Relaxed point defects in CdPb3Ru4O14 (Pmna)

Each is one defect in a periodic cell, named by the atoms that it adds and removes. Nearby atoms may have rearranged, and its site needn't be the most stable one. Unless it was free, the lattice is the bulk crystal's, which may come from another functional.

One O vacancy (Cd4O55Pb12Ru16, net moment 0.7 μB), relaxed in r2SCAN:
87
Lattice="-7.3055 -7.2393 0 0 7.2393 10.2763 -14.611 14.4787 20.5525" pbc="T T T"
O -1.361 0.391 1.337
O -5.111 0.356 3.855
O -7.303 -1.848 4.062
Ru -3.638 0.007 5.126
Cd -7.22 -0.06 5.152
O -3.638 1.816 5.857
O -7.338 1.629 6.35
O -5.056 -0.352 6.448
O -5.038 4.032 6.429
O -2.206 4.015 6.418
O -7.305 -1.805 7.033
Ru -9.143 -1.793 7.722
Pb -9.144 1.724 7.69
Pb -5.451 1.713 7.686
O -3.661 5.44 8.41
O -8.692 -0.374 8.973
O -5.937 4.038 8.973
O -7.332 1.821 9.548
Cd -11.079 0.012 10.249
Ru -7.305 0.02 10.277
Ru -7.307 3.623 10.282
Ru -7.319 7.237 10.3
O -7.309 5.438 11.034
O -3.561 5.598 11.521
O -5.951 3.215 11.597
O -8.759 3.292 11.578
O -8.678 7.646 11.607
O -5.853 7.599 11.567
O -10.951 1.821 12.145
Ru -12.782 1.835 12.845
Ru -9.133 1.827 12.842
Pb -9.122 5.499 12.862
Pb -5.466 5.498 12.865
O -7.305 9.073 13.534
O -12.339 3.229 14.109
O -9.482 3.291 14.136
O -12.425 7.606 14.137
O -9.568 7.646 14.117
O -10.966 5.442 14.656
Ru -10.965 3.632 15.407
Cd -14.554 7.244 15.429
Ru -10.958 7.251 15.404
Pb -7.321 10.838 15.394
O -10.936 9.061 16.152
O -12.484 6.886 16.652
O -9.475 11.192 16.706
O -12.308 11.323 16.701
O -9.618 6.855 16.753
O -14.606 5.469 17.239
Pb -12.846 8.918 17.957
Pb -16.342 8.964 17.952
Ru -5.496 12.647 17.979
Ru -12.771 12.665 17.994
Ru -9.119 12.653 17.974
O -10.943 12.681 18.661
O -18.054 8.881 19.221
O -11.095 8.894 19.21
O -15.969 6.808 19.253
O -20.446 6.894 19.276
O -13.179 6.877 19.256
O -16.074 11.222 19.278
O -8.764 11.207 19.255
O -13.22 11.3 19.289
O -14.621 9.06 19.875
Cd -18.3 7.267 20.538
Pb -18.205 10.859 20.527
Pb -10.94 10.876 20.534
Ru -14.607 10.881 20.575
O -14.625 12.685 21.325
O -10.933 12.826 21.772
O -13.152 14.85 21.847
O -13.208 10.489 21.865
O -16.085 10.565 21.862
O -18.264 9.056 22.427
Ru -20.093 9.074 23.131
Ru -16.44 9.072 23.13
Pb -16.436 12.805 23.113
Pb -12.777 12.784 23.104
O -14.611 16.228 23.908
O -19.634 10.466 24.387
O -16.792 10.551 24.399
O -14.685 12.806 24.388
O -16.871 14.857 24.354
O -18.23 12.678 24.913
Ru -18.255 10.87 25.687
Pb -14.676 18.048 25.777
O -16.761 14.068 26.899
